Relaxed structures: CdTe/ZnTe on Zn0.5Cd0.5Te(001)

Each layer is strained to the substrate's lattice, and an alloy is one quasirandom cell.

Bulk CdTe, strained in its (001) plane (CdTe), relaxed in r2SCAN+rVV10:
{"group": "I-4m2", "cell": {"a": 4.46, "c": 6.821}, "sites": [["Cd", "2a", 0, 0, 0], ["Te", "2d", 0, 0.5, 0.75]]}

A superlattice of the two layers (6 Cd, 12 Te and 6 Zn atoms), relaxed in r2SCAN:
24
Lattice="4.4597 0 0 0 4.4597 0 0 0 37.9601" pbc="T T T"
Cd 0 0 0.913
Te 2.23 0 2.615
Cd 2.23 2.23 4.318
Te 0 2.23 6.021
Cd 0 0 7.725
Te 2.23 0 9.429
Cd 2.23 2.23 11.135
Te 0 2.23 12.841
Cd 0 0 14.548
Te 2.23 0 16.256
Cd 2.23 2.23 17.964
Te 0 2.23 19.68
Zn 0 0 21.132
Te 2.23 0 22.589
Zn 2.23 2.23 24.051
Te 0 2.23 25.513
Zn 0 0 26.974
Te 2.23 0 28.432
Zn 2.23 2.23 29.89
Te 0 2.23 31.345
Zn 0 0 32.801
Te 2.23 0 34.256
Zn 2.23 2.23 35.712
Te 0 2.23 37.159
